Relaxed structures from a DFT study of W on Se's site in free-standing monolayer WSSe (Janus 2H)

They can include metastable forms and reference structures, such as a clean host or a free molecule. Learned potentials proposed many of the starting structures, and made any amorphous part.

A slab (S36Se35W37, charge +2, net moment 2 μB), relaxed in HSE06:
108
Lattice="19.3317 0 0 -9.6658 16.7417 0 0 0 19" pbc="T T F"
W 0.475 1.589 7.765
Se 3.127 1.822 7.811
Se 6.408 1.869 7.789
Se 9.668 1.862 7.761
Se 12.919 1.861 7.772
Se 16.211 1.857 7.833
Se -1.558 4.564 7.833
Se 4.806 4.641 7.794
Se 8.045 4.649 7.759
Se 11.284 4.649 7.754
Se 14.525 4.635 7.778
Se -3.207 7.413 7.772
Se -0.001 7.409 7.804
Se 3.204 7.406 7.792
Se 6.436 7.437 7.762
Se 9.666 7.441 7.751
Se 12.893 7.435 7.754
Se -4.834 10.228 7.761
Se -1.612 10.221 7.768
Se 1.61 10.222 7.77
Se 4.833 10.231 7.765
Se 8.054 10.239 7.762
Se 11.273 10.24 7.759
Se -6.469 13.048 7.788
Se -3.231 13.025 7.77
Se 0.001 13.021 7.767
Se 3.229 13.026 7.77
Se 9.661 13.05 7.793
Se 6.465 13.054 7.791
Se -4.84 15.816 7.8
Se -1.619 15.817 7.77
Se 1.619 15.817 7.768
Se 4.86 15.828 7.804
Se -8.07 15.913 7.81
Se 1.542 4.56 7.868
Se 8.098 15.915 7.868
W 9.666 5.58 9.447
W 11.278 8.371 9.447
W 6.441 0.005 9.478
W 9.666 0.003 9.458
W 12.89 0.008 9.472
W 16.115 0.018 9.539
W 4.801 2.795 9.509
W 8.054 2.794 9.457
W 11.288 2.795 9.453
W 14.522 2.786 9.483
W -3.207 5.563 9.483
W -0.014 5.567 9.539
W 3.211 5.552 9.509
W 6.439 5.579 9.464
W 12.894 5.577 9.454
W -1.616 8.365 9.472
W 1.608 8.371 9.48
W 4.831 8.366 9.46
W 8.057 8.369 9.451
W 14.5 8.359 9.453
W -3.225 11.159 9.458
W -0.002 11.158 9.461
W 3.223 11.16 9.462
W 6.447 11.165 9.46
W 9.665 11.166 9.463
W 12.884 11.16 9.457
W -4.839 13.952 9.478
W -1.612 13.952 9.462
W 1.613 13.955 9.461
W 4.831 13.954 9.479
W 8.074 13.975 9.509
W 11.256 13.976 9.508
W -6.423 16.73 9.549
W -1.486 2.718 9.556
W 0.013 0.021 9.699
W 1.6 2.768 9.701
S 6.452 1.878 11.002
S 9.673 1.867 10.98
S 12.888 1.868 10.997
S 16.127 1.883 11.046
S -1.622 4.625 11.046
S 4.848 4.654 11.021
S 8.061 4.654 10.982
S 11.277 4.655 10.978
S 14.496 4.652 10.996
S -3.229 7.437 10.997
S 3.229 7.445 11.002
S 6.449 7.444 10.984
S 9.67 7.439 10.975
S 12.884 7.438 10.978
S -0.009 7.466 11.018
S -4.836 10.222 10.98
S -1.618 10.233 10.99
S 1.611 10.24 10.995
S 4.837 10.228 10.986
S 8.054 10.224 10.984
S 11.277 10.224 10.982
S -6.455 13.005 11.001
S -3.219 13.013 10.991
S 0 13.021 10.987
S 3.215 13.016 10.995
S 6.444 13.013 11.002
S 9.671 13.006 11.021
S -4.791 15.787 11.031
S -1.603 15.813 10.991
S 1.605 15.817 10.99
S 4.807 15.807 11.018
S 3.286 1.823 11.114
S 1.603 4.723 11.114
S -7.992 15.775 11.113
S 7.989 15.783 11.113
S 0.013 1.853 11.249

A slab (S36Se35W37, charge +1, net moment 1 μB), relaxed in HSE06:
108
Lattice="19.3317 0 0 -9.6658 16.7417 0 0 0 19" pbc="T T F"
Se 6.404 1.862 7.792
Se 9.666 1.86 7.767
Se 12.927 1.862 7.791
W 0.005 2.351 7.787
Se -1.529 4.583 7.825
Se 1.53 4.584 7.827
Se 4.807 4.628 7.799
Se 8.046 4.645 7.765
Se 11.286 4.645 7.765
Se 14.525 4.628 7.799
Se -3.209 7.405 7.792
Se 0 7.428 7.81
Se 3.21 7.405 7.792
Se 6.438 7.432 7.762
Se 9.666 7.438 7.753
Se 12.894 7.432 7.762
Se -4.835 10.23 7.762
Se -1.612 10.221 7.772
Se 1.613 10.221 7.772
Se 4.836 10.23 7.762
Se 8.056 10.238 7.755
Se 11.276 10.238 7.755
Se -6.462 13.049 7.774
Se -3.23 13.025 7.767
Se 0 13.02 7.766
Se 3.23 13.025 7.767
Se 6.463 13.049 7.774
Se 9.666 13.049 7.772
Se -4.857 15.824 7.799
Se -1.62 15.816 7.772
Se 1.62 15.816 7.772
Se 4.858 15.824 7.799
Se -8.099 15.897 7.824
Se 8.101 15.899 7.823
Se 3.105 1.845 7.877
Se 16.225 1.846 7.876
W 8.056 8.371 9.448
W 11.276 8.371 9.448
W 6.439 -0.001 9.478
W 9.666 0 9.461
W 12.894 -0.002 9.478
W 0.001 0.138 9.543
W 4.806 2.788 9.512
W 8.05 2.789 9.462
W 11.282 2.789 9.461
W 14.525 2.788 9.512
W -3.207 5.553 9.511
W 3.207 5.553 9.512
W 6.438 5.576 9.466
W 9.666 5.58 9.452
W 12.894 5.577 9.465
W -1.614 8.369 9.482
W 1.614 8.369 9.482
W 4.835 8.367 9.459
W 14.497 8.367 9.459
W -3.227 11.16 9.458
W 0 11.159 9.462
W 3.227 11.16 9.458
W 6.45 11.168 9.452
W 9.666 11.169 9.452
W 12.882 11.168 9.452
W -4.837 13.951 9.471
W -1.613 13.95 9.46
W 1.613 13.95 9.46
W 4.838 13.951 9.47
W 8.073 13.975 9.479
W 11.259 13.974 9.48
W -6.455 16.724 9.536
W 6.456 16.725 9.535
W 0 5.602 9.561
W -1.581 2.802 9.704
W 1.583 2.803 9.707
S 6.452 1.862 11.003
S 9.666 1.862 10.985
S 12.88 1.862 11.003
S 4.842 4.656 11.02
S 8.059 4.652 10.984
S 11.273 4.652 10.984
S 14.49 4.656 11.02
S -3.24 7.442 11.003
S 3.24 7.443 11.003
S 6.451 7.444 10.982
S 9.666 7.443 10.975
S 12.882 7.444 10.982
S 0 7.493 11.035
S -4.842 10.233 10.98
S -1.618 10.241 10.992
S 1.618 10.241 10.992
S 4.843 10.233 10.98
S 8.058 10.231 10.975
S 11.274 10.231 10.975
S -6.455 13.021 10.99
S -3.222 13.015 10.988
S 0 13.021 10.986
S 3.222 13.015 10.988
S 6.456 13.021 10.99
S 9.666 13.017 10.996
S -8.074 15.817 11.038
S -4.813 15.788 11.018
S -1.605 15.808 10.991
S 1.606 15.808 10.991
S 4.814 15.788 11.018
S 8.075 15.818 11.037
S 3.276 1.81 11.11
S 16.056 1.81 11.109
S -1.615 4.73 11.122
S 1.615 4.732 11.124
S 0 1.869 11.247

A slab (S36Se35W37, net moment 2 μB), relaxed in HSE06:
108
Lattice="19.3317 0 0 -9.6658 16.7417 0 0 0 19" pbc="T T F"
W 0.18 1.799 7.754
Se 6.419 1.854 7.837
Se 9.668 1.86 7.813
Se 12.915 1.867 7.827
Se 4.802 4.624 7.831
Se 8.045 4.643 7.807
Se 11.281 4.649 7.81
Se 14.513 4.644 7.835
Se -3.215 7.417 7.83
Se -0.01 7.417 7.837
Se 3.199 7.401 7.816
Se 6.435 7.431 7.797
Se 9.665 7.441 7.798
Se 12.892 7.438 7.811
Se -4.831 10.23 7.816
Se -1.612 10.222 7.817
Se 1.61 10.22 7.808
Se 4.834 10.231 7.795
Se 8.059 10.242 7.797
Se 11.278 10.242 7.809
Se -6.449 13.042 7.838
Se -3.224 13.022 7.825
Se 0.002 13.02 7.812
Se 3.232 13.029 7.806
Se 6.469 13.06 7.814
Se 9.675 13.057 7.83
Se -1.613 15.813 7.824
Se 1.62 15.818 7.814
Se 4.853 15.833 7.832
Se 3.143 1.824 7.905
Se 16.189 1.873 7.878
Se 1.511 4.544 7.881
Se -1.584 4.583 7.883
Se -4.838 15.813 7.863
Se -8.064 15.886 7.902
Se 8.104 15.944 7.874
W 9.672 0 9.509
W 12.892 0.003 9.516
W 4.823 2.782 9.549
W 8.054 2.789 9.507
W 11.28 2.792 9.506
W 14.509 2.798 9.54
W 3.193 5.549 9.528
W 6.432 5.576 9.5
W 9.66 5.582 9.495
W 12.885 5.582 9.511
W 16.106 5.571 9.544
W -4.833 8.368 9.509
W -1.612 8.369 9.521
W 1.607 8.364 9.51
W 4.827 8.364 9.487
W 8.05 8.373 9.487
W 11.272 8.374 9.496
W -6.443 11.162 9.51
W -3.219 11.157 9.511
W 0.004 11.158 9.504
W 3.226 11.16 9.492
W 6.448 11.17 9.487
W 9.664 11.171 9.501
W -4.824 13.943 9.535
W -1.603 13.948 9.513
W -8.053 13.958 9.549
W 1.617 13.951 9.502
W 4.84 13.959 9.506
W 8.07 13.99 9.525
W -3.212 16.738 9.534
W 16.1 0.016 9.564
W -1.559 2.764 9.621
W -0.023 5.588 9.571
W -6.421 16.724 9.601
W 0.026 0.051 9.671
W 1.581 2.749 9.688
S 9.669 1.863 11.032
S 12.881 1.864 11.044
S 4.829 4.657 11.047
S 8.051 4.656 11.025
S 11.267 4.655 11.028
S -3.23 7.447 11.048
S 3.227 7.433 11.026
S 6.44 7.444 11.015
S 9.657 7.444 11.017
S 12.878 7.446 11.03
S -4.834 10.227 11.035
S -1.606 10.235 11.037
S 1.621 10.232 11.025
S 4.839 10.228 11.011
S 8.049 10.232 11.015
S 11.269 10.23 11.027
S -3.205 13.008 11.046
S 0.012 13.017 11.032
S 3.228 13.015 11.024
S 6.454 13.023 11.023
S 9.657 13.019 11.047
S -1.59 15.806 11.044
S 1.613 15.808 11.034
S 3.277 1.831 11.138
S 6.46 1.866 11.053
S 16.09 1.859 11.099
S -1.624 4.67 11.103
S 1.594 4.693 11.12
S 14.483 4.658 11.058
S -0.001 7.47 11.063
S -6.44 13.003 11.055
S -8.01 15.777 11.133
S -4.785 15.783 11.085
S 4.813 15.801 11.056
S 8.019 15.809 11.11
S -0.008 1.863 11.246

A slab (S36Se35W37), relaxed in HSE06:
108
Lattice="19.3317 0 0 -9.6658 16.7417 0 0 0 19" pbc="T T F"
Se 7.867 15.667 7.543
Se 16.254 1.833 7.828
Se 9.665 1.866 7.825
Se 12.942 1.874 7.826
Se 8.048 4.645 7.831
Se 11.295 4.653 7.82
Se 3.199 7.399 7.849
Se 6.437 7.428 7.828
Se 9.671 7.44 7.82
Se 12.902 7.44 7.831
Se -4.838 10.246 7.838
Se -1.619 10.228 7.842
Se 1.6 10.215 7.831
Se 4.825 10.21 7.821
Se 8.062 10.232 7.827
Se 11.28 10.245 7.835
Se -0.018 13.023 7.826
Se 3.211 13.007 7.808
Se 6.452 12.994 7.828
Se -1.637 15.825 7.847
Se 1.601 15.815 7.813
Se 4.797 15.8 7.795
Se 6.404 1.864 7.877
Se 1.544 4.534 7.939
Se 4.805 4.625 7.868
Se 14.553 4.653 7.853
Se -3.202 7.421 7.863
Se -0.002 7.409 7.876
Se -3.252 13.045 7.858
Se -6.488 13.091 7.9
Se 9.687 13.056 7.867
Se -4.892 15.853 7.931
Se 3.127 1.854 7.978
Se -1.555 4.578 7.974
W -0.558 1.066 8.135
Se -8.21 16.042 8.138
W 9.671 0.006 9.518
W 8.061 2.793 9.532
W 11.297 2.79 9.507
W 14.564 2.786 9.537
W 6.444 5.579 9.532
W 9.674 5.579 9.513
W 12.905 5.573 9.523
W -4.83 8.378 9.53
W 1.609 8.37 9.543
W 4.825 8.358 9.522
W 8.057 8.366 9.515
W 11.28 8.37 9.518
W 6.435 11.143 9.518
W -6.449 11.171 9.537
W -3.227 11.169 9.535
W -0.003 11.166 9.524
W 3.218 11.155 9.511
W 9.664 11.165 9.533
W 4.823 13.944 9.495
W -1.612 13.959 9.534
W 1.608 13.951 9.506
W 8.051 13.958 9.528
W 3.227 16.736 9.503
W 6.441 16.672 9.476
W 6.449 0.007 9.574
W 4.821 2.804 9.601
W -3.213 5.581 9.587
W 0.008 5.594 9.621
W 3.212 5.561 9.568
W -1.607 8.379 9.552
W -4.84 13.968 9.585
W 11.233 13.978 9.632
W 3.252 0.045 9.716
W 1.523 2.726 9.692
W -1.552 2.791 9.762
W 0.029 0.063 10.156
S 9.69 1.866 11.042
S 12.916 1.865 11.029
S 11.286 4.644 11.038
S 8.07 4.657 11.049
S 6.448 7.444 11.046
S 9.67 7.436 11.04
S 12.887 7.437 11.046
S 4.823 10.222 11.042
S 8.049 10.22 11.046
S 0.009 13.028 11.047
S 3.22 13.019 11.03
S 6.425 13.005 11.033
S 1.62 15.812 11.032
S 4.817 15.794 11.021
S 16.08 1.775 11.094
S 6.472 1.877 11.091
S 14.495 4.632 11.072
S 1.625 4.663 11.131
S 4.848 4.678 11.091
S 3.225 7.444 11.067
S -3.231 7.469 11.078
S 0.008 7.486 11.101
S -4.838 10.235 11.058
S -1.61 10.249 11.062
S 1.614 10.244 11.051
S 11.274 10.223 11.052
S -6.45 12.998 11.096
S -3.209 13.018 11.074
S 9.621 12.999 11.089
S -1.58 15.815 11.066
S 3.246 1.914 11.197
S -1.606 4.751 11.192
S 7.888 15.734 11.183
S -4.761 15.799 11.151
S -7.873 15.698 11.347
S 0.007 2.012 11.457

A slab (S36Se35W37, charge -1, net moment 3 μB), relaxed in r2SCAN+rVV10:
108
Lattice="19.4011 0 0 -9.7005 16.8018 0 0 0 19" pbc="T T F"
W 0.003 1.865 7.771
Se 9.701 1.867 7.84
Se 8.076 4.664 7.84
Se 11.326 4.664 7.84
Se 6.461 7.462 7.84
Se 9.701 7.468 7.835
Se 12.942 7.462 7.84
Se -4.849 10.268 7.84
Se -1.616 10.26 7.844
Se 1.617 10.26 7.844
Se 4.851 10.268 7.84
Se 8.086 10.277 7.84
Se 11.317 10.277 7.84
Se -3.239 13.072 7.844
Se 0.001 13.068 7.838
Se 3.241 13.072 7.844
Se -1.623 15.872 7.844
Se 1.624 15.872 7.843
Se 3.144 1.858 7.91
Se 6.439 1.867 7.857
Se 12.964 1.867 7.856
Se 16.259 1.859 7.909
Se -1.564 4.593 7.91
Se 1.565 4.593 7.91
Se 4.826 4.653 7.866
Se 14.576 4.653 7.866
Se -3.219 7.442 7.856
Se 0.001 7.449 7.867
Se 3.22 7.442 7.856
Se -6.481 13.093 7.856
Se 6.483 13.093 7.856
Se 9.701 13.097 7.866
Se -4.865 15.877 7.868
Se 4.867 15.878 7.867
Se -8.121 15.951 7.91
Se 8.122 15.951 7.91
W 9.701 -0.001 9.537
W 8.082 2.798 9.538
W 11.321 2.798 9.538
W 6.463 5.598 9.543
W 9.701 5.599 9.532
W 12.939 5.598 9.543
W -4.846 8.399 9.538
W 4.847 8.4 9.538
W 8.083 8.402 9.532
W 11.319 8.402 9.532
W -6.466 11.205 9.538
W -3.232 11.202 9.537
W 0.001 11.202 9.537
W 3.233 11.202 9.537
W 6.467 11.205 9.538
W 9.701 11.207 9.543
W -1.615 14.001 9.537
W 1.617 14.001 9.537
W 4.84 2.795 9.574
W 14.563 2.796 9.574
W -3.223 5.593 9.574
W 0.001 5.616 9.602
W 3.224 5.593 9.574
W -1.614 8.403 9.552
W 1.616 8.403 9.552
W -8.084 14.014 9.575
W -4.847 14.002 9.552
W 4.849 14.002 9.552
W 8.086 14.014 9.574
W -6.453 16.794 9.603
W -3.232 16.799 9.552
W 3.234 16.799 9.552
W 6.454 16.794 9.602
W 0.001 0.026 9.667
W -1.593 2.787 9.665
W 1.595 2.787 9.666
S 3.266 1.848 11.147
S 16.137 1.848 11.147
S 6.477 1.867 11.081
S 9.702 1.867 11.065
S 12.925 1.867 11.081
S -1.615 4.704 11.147
S 1.617 4.704 11.147
S 4.856 4.67 11.09
S 8.087 4.667 11.065
S 11.316 4.667 11.065
S 14.547 4.67 11.09
S -3.237 7.476 11.081
S 0.001 7.501 11.103
S 3.239 7.476 11.081
S 6.469 7.47 11.065
S 9.701 7.467 11.059
S 12.934 7.47 11.065
S -4.849 10.268 11.065
S -1.617 10.276 11.071
S 1.618 10.276 11.071
S 4.851 10.268 11.065
S 8.083 10.266 11.065
S 11.319 10.266 11.065
S -6.461 13.06 11.081
S -3.226 13.063 11.071
S 0.001 13.068 11.067
S 3.227 13.063 11.071
S 6.463 13.06 11.081
S 9.701 13.062 11.09
S -8.051 15.85 11.147
S -4.82 15.852 11.103
S -1.608 15.865 11.071
S 1.61 15.865 11.071
S 4.822 15.852 11.103
S 8.052 15.851 11.147
S 0.001 1.867 11.229

A slab (S36Se35W37, charge -1, net moment 1 μB), relaxed in r2SCAN+rVV10:
108
Lattice="19.4011 0 0 -9.7005 16.8018 0 0 0 19" pbc="T T F"
Se 3.098 1.794 7.837
Se 6.418 1.849 7.794
Se 9.689 1.874 7.781
Se 12.959 1.909 7.794
Se 16.221 1.92 7.795
Se 1.486 4.587 7.836
Se 4.778 4.625 7.797
Se 8.053 4.658 7.784
Se 11.312 4.683 7.804
Se 3.194 7.434 7.793
Se 6.443 7.447 7.784
Se -3.245 7.506 7.849
Se -0.019 7.483 7.839
Se 9.692 7.463 7.805
Se 12.93 7.479 7.834
Se -4.843 10.272 7.835
Se -1.613 10.28 7.82
Se 1.618 10.272 7.792
Se 4.852 10.255 7.781
Se 8.094 10.257 7.804
Se 11.326 10.259 7.834
Se -6.439 13.039 7.849
Se -3.221 13.064 7.82
Se 0.014 13.076 7.789
Se 3.258 13.075 7.774
Se 6.517 13.071 7.794
Se -4.845 15.844 7.839
Se -1.613 15.867 7.792
Se 1.635 15.886 7.774
Se 4.873 15.882 7.757
Se 8.156 15.893 7.796
Se 14.558 4.722 7.851
Se -1.65 4.754 7.867
Se 9.752 13.048 7.85
Se -8.023 15.795 7.865
W -0.579 1.531 8.211
W 9.712 0.007 9.476
W 12.96 0.016 9.466
W 16.164 0.001 9.473
W 1.504 2.736 9.532
W 4.791 2.759 9.497
W 8.056 2.79 9.477
W 11.304 2.807 9.484
W 14.558 2.832 9.524
W 3.168 5.57 9.497
W 6.424 5.576 9.476
W 9.672 5.591 9.492
W 12.912 5.613 9.528
W -4.86 8.426 9.543
W -1.619 8.441 9.539
W 1.617 8.418 9.504
W 4.828 8.382 9.477
W 8.061 8.382 9.492
W 11.302 8.392 9.523
W -6.45 11.18 9.543
W -3.216 11.211 9.527
W 0.018 11.22 9.499
W 3.246 11.208 9.476
W 6.466 11.188 9.484
W 9.701 11.177 9.527
W -4.816 13.979 9.539
W -1.591 14.007 9.499
W 1.641 14.016 9.471
W 4.878 14.017 9.466
W 8.116 13.994 9.524
W -3.219 16.794 9.504
W -0.05 5.649 9.57
W -3.25 5.684 9.582
W -8.019 13.946 9.581
W -6.449 16.732 9.57
W -1.768 3.064 9.692
W -9.541 16.54 9.692
S 3.183 1.842 11.048
S 6.443 1.867 11.019
S 9.685 1.869 11.006
S 12.922 1.878 11.013
S 1.571 4.637 11.048
S 4.802 4.639 11.004
S 8.044 4.652 11.008
S 11.281 4.659 11.029
S 3.221 7.447 11.018
S 6.434 7.441 11.008
S 9.666 7.448 11.03
S 8.058 10.241 11.029
S 1.641 10.292 11.022
S 4.845 10.255 11.006
S 0.04 13.091 11.02
S 3.261 13.083 10.995
S 6.472 13.055 11.013
S -1.584 15.876 11.022
S 1.643 15.885 10.996
S 4.859 15.874 11
S -0.1 1.809 11.058
S 16.1 1.841 11.08
S 14.516 4.687 11.07
S -3.247 7.547 11.092
S 0.015 7.532 11.07
S 12.912 7.473 11.061
S 11.311 10.246 11.061
S -4.831 10.279 11.072
S -1.588 10.308 11.057
S -6.404 13.016 11.092
S 9.701 13.029 11.07
S -3.184 13.073 11.057
S -4.786 15.848 11.07
S 8.03 15.828 11.078
S -1.634 4.873 11.241
S -7.911 15.75 11.243

A slab (S36Se35W37, charge -1, net moment 3 μB), relaxed in HSE06:
108
Lattice="19.3317 0 0 -9.6658 16.7417 0 0 0 19" pbc="T T F"
W 0.002 1.86 7.753
Se 3.135 1.853 7.946
Se 6.416 1.86 7.892
Se 9.666 1.86 7.875
Se 12.917 1.86 7.892
Se 16.199 1.853 7.946
Se -1.561 4.577 7.946
Se 1.561 4.578 7.946
Se 4.809 4.636 7.9
Se 8.047 4.647 7.875
Se 11.285 4.647 7.875
Se 14.523 4.636 7.9
Se -3.208 7.415 7.892
Se 0 7.419 7.905
Se 3.208 7.416 7.892
Se 6.437 7.435 7.875
Se 9.666 7.44 7.869
Se 12.895 7.435 7.875
Se -4.832 10.231 7.875
Se -1.61 10.223 7.88
Se 1.611 10.223 7.88
Se 4.833 10.231 7.875
Se 8.056 10.24 7.875
Se 11.276 10.24 7.875
Se -6.458 13.046 7.892
Se -3.229 13.026 7.88
Se 0 13.021 7.875
Se 3.229 13.025 7.88
Se 6.459 13.045 7.892
Se 9.666 13.049 7.9
Se -4.851 15.822 7.905
Se -1.618 15.815 7.88
Se 1.618 15.815 7.879
Se 4.852 15.822 7.905
Se -8.092 15.891 7.946
Se 8.093 15.891 7.947
W 9.666 -0.001 9.568
W 4.822 2.786 9.605
W 8.052 2.788 9.569
W 11.28 2.787 9.568
W 14.51 2.786 9.604
W -3.213 5.573 9.604
W 0 5.591 9.634
W 3.213 5.573 9.604
W 6.439 5.578 9.573
W 9.666 5.579 9.562
W 12.893 5.578 9.572
W -4.829 8.369 9.568
W -1.609 8.372 9.583
W 1.61 8.372 9.584
W 4.83 8.369 9.569
W 8.054 8.371 9.562
W 11.278 8.371 9.562
W -6.443 11.165 9.569
W -3.221 11.161 9.568
W 0 11.162 9.569
W 3.222 11.161 9.569
W 6.444 11.165 9.569
W 9.666 11.166 9.573
W -8.057 13.963 9.605
W -4.831 13.952 9.584
W -1.61 13.951 9.569
W 1.61 13.951 9.569
W 4.832 13.952 9.584
W 8.057 13.962 9.604
W -6.435 16.737 9.635
W -3.222 16.74 9.584
W 3.222 16.739 9.583
W 6.435 16.736 9.634
W 0.001 0.022 9.697
W -1.59 2.778 9.696
W 1.593 2.779 9.698
S 6.453 1.86 11.108
S 9.666 1.86 11.092
S 12.879 1.86 11.108
S 4.838 4.654 11.117
S 8.057 4.65 11.091
S 11.275 4.65 11.091
S 14.493 4.653 11.116
S -3.227 7.448 11.108
S 3.227 7.448 11.108
S 6.446 7.443 11.091
S 9.666 7.44 11.085
S 12.887 7.443 11.091
S 0 7.471 11.129
S -4.833 10.231 11.092
S -1.612 10.239 11.099
S 1.612 10.239 11.099
S 4.833 10.231 11.092
S 8.054 10.228 11.091
S 11.278 10.229 11.091
S -6.44 13.013 11.108
S -3.215 13.016 11.099
S 0 13.021 11.094
S 3.216 13.017 11.099
S 6.44 13.013 11.108
S 9.666 13.015 11.117
S -4.807 15.796 11.129
S -1.603 15.808 11.099
S 1.604 15.808 11.098
S 4.807 15.796 11.129
S 3.254 1.842 11.175
S 16.079 1.843 11.173
S 0.001 1.859 11.247
S -1.611 4.685 11.174
S 1.612 4.687 11.174
S -8.023 15.793 11.174
S 8.024 15.793 11.174

A slab (S36Se35W37, charge -1, net moment 1 μB), relaxed in HSE06:
108
Lattice="19.3317 0 0 -9.6658 16.7417 0 0 0 19" pbc="T T F"
Se 3.09 1.786 7.844
Se 6.396 1.842 7.802
Se 9.655 1.868 7.79
Se 12.91 1.902 7.801
Se 16.156 1.917 7.796
Se 1.481 4.573 7.843
Se 4.763 4.61 7.803
Se 8.025 4.641 7.793
Se 11.271 4.667 7.812
Se 3.182 7.409 7.802
Se 6.421 7.42 7.793
Se 9.658 7.436 7.814
Se -0.019 7.458 7.848
Se 12.884 7.453 7.844
Se -4.825 10.235 7.845
Se -1.607 10.244 7.83
Se 1.612 10.235 7.802
Se 4.834 10.218 7.79
Se 8.066 10.218 7.813
Se 11.286 10.221 7.844
Se -3.208 13.017 7.83
Se 0.014 13.029 7.799
Se 3.246 13.027 7.782
Se 6.493 13.021 7.801
Se -4.827 15.786 7.847
Se -1.606 15.81 7.802
Se 1.628 15.829 7.782
Se 4.854 15.824 7.764
Se 8.127 15.826 7.797
Se -1.647 4.746 7.874
Se 14.505 4.709 7.858
Se -3.234 7.482 7.858
Se -6.413 12.989 7.858
Se 9.72 12.998 7.858
Se -7.989 15.731 7.873
W -0.588 1.518 8.201
W 9.678 0.007 9.48
W 12.914 0.016 9.468
W 16.11 0.002 9.468
W 1.499 2.726 9.533
W 4.775 2.751 9.499
W 8.027 2.781 9.482
W 11.264 2.797 9.488
W 14.504 2.825 9.524
W 3.159 5.55 9.499
W 6.403 5.557 9.48
W 9.637 5.571 9.496
W 12.865 5.594 9.532
W -4.843 8.396 9.548
W -1.613 8.412 9.544
W 1.612 8.388 9.509
W 4.811 8.352 9.482
W 8.032 8.351 9.496
W 11.261 8.362 9.528
W -6.426 11.139 9.548
W 6.444 11.147 9.488
W 9.666 11.135 9.532
W -3.203 11.171 9.533
W 0.019 11.181 9.504
W 3.235 11.168 9.48
W -4.797 13.928 9.544
W 8.089 13.94 9.524
W -1.584 13.957 9.504
W 1.636 13.966 9.475
W 4.86 13.966 9.468
W -3.206 16.733 9.509
W -0.049 5.631 9.572
W -3.243 5.667 9.585
W -7.99 13.89 9.585
W -6.424 16.672 9.572
W -1.754 3.052 9.687
W -9.506 16.487 9.687
S 3.171 1.837 11.045
S 6.419 1.86 11.018
S 9.651 1.862 11.007
S 12.878 1.871 11.012
S 1.566 4.617 11.046
S 4.785 4.623 11.004
S 8.015 4.636 11.009
S 11.24 4.641 11.03
S 3.21 7.419 11.018
S 6.411 7.414 11.009
S 9.631 7.421 11.032
S 4.828 10.218 11.007
S 8.029 10.204 11.03
S 1.636 10.255 11.024
S 0.041 13.044 11.022
S 3.251 13.037 10.996
S 6.449 13.009 11.012
S -1.577 15.82 11.024
S 1.639 15.828 10.996
S 4.847 15.82 10.995
S -0.101 1.802 11.051
S 16.043 1.834 11.072
S 14.463 4.67 11.069
S 12.865 7.446 11.063
S -3.235 7.522 11.093
S 0.015 7.505 11.07
S -4.813 10.242 11.075
S 11.27 10.209 11.063
S -1.581 10.272 11.059
S -6.379 12.968 11.093
S -3.171 13.026 11.059
S 9.665 12.981 11.069
S -4.769 15.792 11.07
S 8.001 15.77 11.07
S -1.63 4.859 11.235
S -7.881 15.69 11.236

A slab (S36Se35W37, charge -2, net moment 2 μB), relaxed in r2SCAN+rVV10:
108
Lattice="19.4011 0 0 -9.7005 16.8018 0 0 0 19" pbc="T T F"
Se 3.105 1.802 7.831
Se 6.422 1.851 7.788
Se 9.691 1.874 7.779
Se 12.957 1.903 7.788
Se 16.231 1.905 7.804
Se 1.497 4.587 7.831
Se 4.783 4.627 7.795
Se 8.058 4.659 7.783
Se 11.318 4.681 7.803
Se 3.197 7.435 7.788
Se 6.448 7.448 7.783
Se -3.243 7.506 7.839
Se -0.017 7.48 7.834
Se 9.696 7.464 7.803
Se 12.935 7.475 7.831
Se -4.842 10.271 7.827
Se -1.613 10.279 7.81
Se 1.617 10.269 7.784
Se 4.852 10.255 7.779
Se 8.097 10.261 7.803
Se 11.325 10.263 7.831
Se -6.437 13.039 7.839
Se -3.221 13.064 7.81
Se 0.01 13.073 7.78
Se 3.253 13.071 7.77
Se 6.511 13.07 7.789
Se -4.846 15.846 7.834
Se -1.615 15.867 7.784
Se 1.629 15.883 7.77
Se 4.858 15.872 7.755
Se 8.149 15.904 7.805
Se 14.568 4.708 7.859
Se -1.646 4.752 7.859
Se 9.745 13.062 7.858
Se -8.023 15.799 7.858
W -0.577 1.533 8.225
W 9.707 0.002 9.47
W 12.95 0.011 9.464
W 1.518 2.743 9.52
W 4.802 2.76 9.494
W 8.056 2.79 9.474
W 11.307 2.804 9.482
W 14.553 2.804 9.526
W 3.175 5.577 9.494
W 6.429 5.578 9.475
W 9.677 5.592 9.489
W 12.918 5.612 9.525
W -4.855 8.427 9.535
W -1.621 8.443 9.531
W 1.62 8.419 9.498
W 4.828 8.381 9.474
W 8.065 8.384 9.489
W 11.306 8.394 9.518
W -6.446 11.183 9.535
W -3.214 11.211 9.517
W 0.016 11.219 9.49
W 3.239 11.205 9.47
W 6.466 11.19 9.482
W 9.703 11.181 9.525
W -4.815 13.976 9.53
W -1.593 14.005 9.489
W 1.631 14.009 9.464
W 4.869 14.009 9.464
W 8.089 14.001 9.526
W -3.216 16.795 9.497
W 6.437 16.784 9.483
W -0.048 5.646 9.564
W -3.23 5.696 9.579
W -7.998 13.956 9.578
W -6.45 16.735 9.564
W -1.777 3.082 9.696
W -9.534 16.521 9.695
S -0.103 1.807 11.029
S 3.19 1.844 11.043
S 6.447 1.863 11.016
S 9.685 1.865 11
S 12.914 1.868 11.016
S 1.576 4.64 11.043
S 4.807 4.642 11.001
S 8.049 4.652 11.004
S 11.287 4.658 11.025
S 6.437 7.444 11.004
S 3.221 7.451 11.016
S 9.672 7.45 11.026
S 8.061 10.245 11.025
S -1.588 10.308 11.048
S 1.636 10.291 11.016
S 4.842 10.254 11
S 6.459 13.05 11.016
S -3.183 13.071 11.048
S 0.033 13.086 11.012
S 3.25 13.077 10.99
S -1.587 15.872 11.016
S 1.633 15.877 10.99
S 4.835 15.859 11.003
S 16.101 1.835 11.08
S 14.528 4.682 11.058
S 0.016 7.534 11.059
S 12.918 7.474 11.055
S -3.243 7.555 11.088
S -4.827 10.28 11.063
S 11.315 10.25 11.055
S -6.395 13.015 11.088
S 9.703 13.041 11.058
S -4.784 15.847 11.059
S 8.024 15.827 11.079
S -1.627 4.886 11.245
S -7.897 15.749 11.245
